Relaxed structures from a DFT study of the aqueous equilibrium [Ti(OH)4(H2O)2] + H2NSO3⁻ + H⁺ ⇌ [Ti(H2NSO3)(OH)3(H2O)2] + H2O; ligand, in any protonation state: sulfamate

They can include metastable forms and fragments. Learned potentials proposed many of the starting structures.

A dissolved species (9 H, 1 N, 8 O, 1 S and 1 Ti atoms, singlet), relaxed in B3LYP-D4 in a continuum of water:
20
pbc="F F F"
Ti -0.969 1.017 -0.15
O 0.646 -0.163 -0.978
S 0.898 -1.625 -1.09
N 1.276 -2.047 0.485
O 2.022 -1.888 -1.963
O -0.315 -2.37 -1.387
H 0.18 -0.933 1.419
H 1.198 -3.06 0.617
O -0.374 -0.133 1.625
O -2.08 2.011 0.886
O -2.109 -0.299 -0.663
O -0.826 2.106 -1.628
O 0.759 2.115 0.648
H 2.226 -1.748 0.725
H -1.123 -0.444 2.159
H -1.834 2.794 1.404
H -1.794 -1.158 -1.009
H -0.452 1.758 -2.453
H 1.251 1.669 1.357
H 1.419 2.398 -0.005

A dissolved species (7 H, 1 N, 7 O, 1 S and 1 Ti atoms, singlet), relaxed in B3LYP-D4 in a continuum of water:
17
pbc="F F F"
Ti 0.895 0.405 0.331
O -2.77 -0.951 0.338
S -1.414 -1.366 0.593
N -0.498 -1.061 -0.809
O -1.204 -2.742 0.964
O -0.69 -0.411 1.499
H -0.034 -1.908 -1.154
H -1.069 -0.656 -1.558
O 1.652 0.911 -1.239
O 1.965 -0.992 0.799
O 1.371 1.654 1.574
O -0.759 1.793 -0.225
H 1.613 0.459 -2.097
H 2.577 -1.426 0.184
H 0.973 2.539 1.613
H -1.058 1.86 -1.145
H -1.548 1.891 0.331

A dissolved species (9 H, 1 N, 8 O, 1 S and 1 Ti atoms, singlet), relaxed in B3LYP-D4 in a continuum of water:
20
pbc="F F F"
Ti -0.128 0.914 -0.766
O 1.811 -3.034 1.521
S 1.571 -1.615 1.331
N 0.498 -1.414 0.028
O 2.753 -0.868 0.906
O 0.849 -0.992 2.445
H 0.906 -1.835 -0.813
H -0.38 -1.905 0.228
O -0.794 2.584 -0.997
O 1.629 1.229 -0.522
O -0.539 1.047 1.388
O -0.167 0.177 -2.434
O -2.073 -0.072 -0.48
H -1.573 2.807 -1.533
H 2.243 0.615 -0.058
H -0.061 0.371 1.934
H -0.299 1.913 1.756
H -0.97 -0.035 -2.938
H -2.662 -0.149 -1.249
H -2.613 0.26 0.255

A dissolved species with 12 outer waters (33 H, 1 N, 20 O, 1 S and 1 Ti atoms, singlet), relaxed in B3LYP-D4 in a continuum of water:
56
pbc="F F F"
Ti -1.876 0.669 0.108
O -0.147 -0.223 -0.839
S 0.411 -1.592 -0.952
N 0.941 -1.93 0.563
O 1.523 -1.576 -1.904
O -0.606 -2.589 -1.258
H -0.297 -1.031 1.615
H 1.072 -2.941 0.737
O -0.835 -0.236 1.858
O -3.067 1.386 1.301
O -2.75 -0.947 -0.169
O -2.223 1.564 -1.416
O -0.422 2.219 0.518
H 1.783 -1.374 0.806
H -1.482 -0.475 2.566
H -3 2.352 1.501
H -2.361 -1.624 -0.751
H -1.655 1.621 -2.228
H 0.206 2.073 1.266
H 0.147 2.475 -0.277
O -2.337 4.036 1.543
H -2.097 4.35 2.428
H -1.519 3.629 1.186
O 1.091 2.817 -1.548
H 0.534 2.557 -2.317
H 1.809 2.138 -1.526
O -0.567 1.811 -3.54
H -0.866 2.308 -4.316
H -0.088 1.014 -3.888
O 5.305 1.25 -2.903
H 6.111 1.156 -2.37
H 5.353 2.152 -3.256
O 0.917 -4.762 1.378
H -0.065 -4.69 1.288
H 1.082 -4.793 2.333
O 3.118 -0.066 1.209
H 2.543 0.535 1.727
H 3.173 0.339 0.314
O -1.719 -4.358 0.732
H -1.435 -3.774 0.002
H -2.313 -3.789 1.273
O 3.013 0.841 -1.427
H 3.837 0.976 -1.954
H 2.608 0.017 -1.76
O -2.975 -0.294 3.519
H -2.889 0.141 4.38
H -3.202 0.415 2.874
O -3.526 -2.579 1.892
H -3.326 -1.961 1.147
H -3.364 -2.025 2.678
O 1.19 1.462 2.582
H 1.219 1.905 3.444
H 0.487 0.778 2.644
O 0.803 -0.385 -4.378
H 1.603 -0.139 -4.868
H 1.128 -0.831 -3.569

A dissolved species with 12 outer waters (33 H, 1 N, 20 O, 1 S and 1 Ti atoms, singlet), relaxed in B3LYP-D4 in a continuum of water:
56
pbc="F F F"
Ti -0.841 0.368 -0.643
O 0.807 -1.008 -0.921
S 1.179 -2.344 -0.401
N 1.503 -2.053 1.192
O 2.382 -2.816 -1.091
O 0.077 -3.289 -0.418
H 0.135 -0.877 1.578
H 1.698 -2.935 1.699
O -0.516 -0.148 1.43
O -2.065 1.586 -0.135
O -1.952 -1.119 -0.835
O -0.598 0.864 -2.411
O 0.793 1.625 -0.1
H 2.285 -1.389 1.274
H -1.344 -0.381 1.933
H -1.973 2.264 0.604
H -1.563 -2.012 -0.846
H 0.291 0.79 -2.827
H 1.63 1.196 0.229
H 1.074 2.298 -0.77
O 3.09 0.45 0.663
H 3.493 0.198 -0.208
H 3.743 1.014 1.105
O -2.81 -0.634 2.732
H -3.443 -0.875 1.995
H -2.827 -1.375 3.356
O -3.281 1.896 3.686
H -3.135 0.959 3.408
H -2.946 1.946 4.594
O 3.882 -0.434 -1.794
H 3.261 0.065 -2.375
H 3.469 -1.313 -1.692
O 2.133 -4.686 2.332
H 2.688 -4.952 1.56
H 2.746 -4.648 3.081
O 3.483 -5.205 -0.039
H 3.192 -4.388 -0.495
H 4.448 -5.128 0.021
O 1.521 3.398 -2.02
H 0.637 3.651 -2.39
H 1.995 4.221 -1.826
O -1.9 3.323 1.838
H -2.361 2.843 2.576
H -0.978 3.406 2.125
O -4.298 -1.166 0.571
H -3.483 -1.231 0.014
H -4.662 -0.287 0.318
O 2.057 1.033 -3.306
H 2.037 1.95 -2.946
H 2.251 1.127 -4.25
O -4.821 1.463 -0.22
H -5.14 1.538 -1.132
H -3.841 1.551 -0.284
O -1.039 3.51 -2.907
H -1.003 2.528 -2.776
H -1.16 3.634 -3.86

A dissolved species with 12 outer waters (33 H, 1 N, 20 O, 1 S and 1 Ti atoms, singlet), relaxed in B3LYP-D4 in a continuum of water:
56
pbc="F F F"
Ti 0.846 -0.029 -0.073
O 2.807 -3.137 3.329
S 2.477 -1.843 2.743
N 1.631 -2.097 1.314
O 3.637 -1.065 2.323
O 1.525 -1.084 3.571
H 2.23 -2.576 0.621
H 0.809 -2.681 1.489
O 0.167 1.434 -0.84
O 2.602 0.373 0.076
O 0.433 0.753 1.907
O 0.9 -1.256 -1.492
O -1.028 -0.987 0.454
H -0.808 1.682 -0.905
H 3.197 0.01 0.766
H 0.759 0.173 2.637
H 0.845 1.661 2.058
H 0.052 -1.637 -1.813
H -1.453 -1.425 -0.333
H -1.685 -0.347 0.828
O 1.47 3.146 2.237
H 1.279 3.587 1.366
H 0.989 3.664 2.9
O -2.364 1.009 1.685
H -1.461 1.126 2.049
H -2.941 0.816 2.439
O -2.384 2.079 -0.887
H -2.714 1.463 -1.586
H -2.616 1.692 -0.017
O -1.765 -1.941 -1.915
H -2.227 -1.187 -2.367
H -2.255 -2.748 -2.133
O 2.952 -3.049 -1.167
H 2.206 -2.458 -1.431
H 2.683 -3.935 -1.45
O 0.247 -4.679 3.451
H -0.334 -3.895 3.346
H 1.143 -4.299 3.496
O -2.791 0.338 -2.96
H -2.068 0.701 -3.543
H -3.591 0.322 -3.506
O -0.744 1.379 -4.368
H -0.848 1.358 -5.331
H 0.113 0.913 -4.189
O 0.969 4.032 -0.276
H 0.068 4.418 -0.37
H 0.835 3.102 -0.565
O 1.618 0.138 -3.76
H 1.919 -0.501 -4.423
H 1.421 -0.4 -2.955
O -1.696 4.775 -0.702
H -2.173 5.14 0.059
H -2.035 3.856 -0.796
O -1.187 -2.213 3.208
H -0.408 -1.723 3.53
H -1.251 -1.948 2.272

A dissolved species with 12 outer waters (33 H, 1 N, 20 O, 1 S and 1 Ti atoms, singlet), relaxed in B3LYP-D4 in a continuum of water:
56
pbc="F F F"
Ti 0.699 -0.811 0.227
O 2.754 -3.721 3.46
S 2.612 -2.446 2.779
N 1.332 -2.595 1.661
O 3.754 -2.098 1.935
O 2.174 -1.359 3.656
H 1.569 -3.358 1
H 0.483 -2.875 2.163
O -0.029 0.668 -0.488
O 2.486 -0.439 0.136
O 0.445 0.08 2.138
O 0.587 -2.045 -1.185
O -1.214 -1.599 0.821
H -0.955 1.022 -0.355
H 3.157 -0.963 0.629
H 1.063 -0.235 2.835
H 0.481 1.076 2.102
H -0.318 -2.275 -1.494
H -1.739 -1.894 0.035
H -1.786 -0.967 1.331
O -0.863 3.811 -0.128
H -1.547 3.116 -0.221
H -0.362 3.769 -0.975
O -2.541 1.55 -0.325
H -2.825 1.061 -1.13
H -2.84 1.038 0.461
O 0.534 3.62 -2.558
H 0.216 4.249 -3.223
H 0.329 2.73 -2.927
O -2.823 0.201 2.049
H -2.417 0.87 2.66
H -3.637 -0.1 2.479
O -2.158 -2.271 -1.607
H -2.462 -1.459 -2.085
H -2.739 -2.995 -1.882
O -2.73 0.144 -2.726
H -1.85 0.45 -3.062
H -3.358 0.27 -3.454
O -0.153 0.981 -3.179
H -0.044 0.853 -2.205
H 0.452 0.299 -3.551
O 1.609 -1.133 -3.603
H 1.409 -1.816 -4.26
H 1.306 -1.51 -2.743
O 3.1 2.162 1.001
H 2.9 1.267 0.641
H 3.367 2.688 0.233
O 0.593 2.757 1.97
H 0.096 3.127 1.196
H 1.529 2.682 1.659
O 2.034 -4.304 -0.638
H 1.495 -3.559 -0.997
H 1.504 -5.099 -0.798
O -1.64 2.093 3.628
H -0.843 2.417 3.161
H -2.196 2.878 3.752
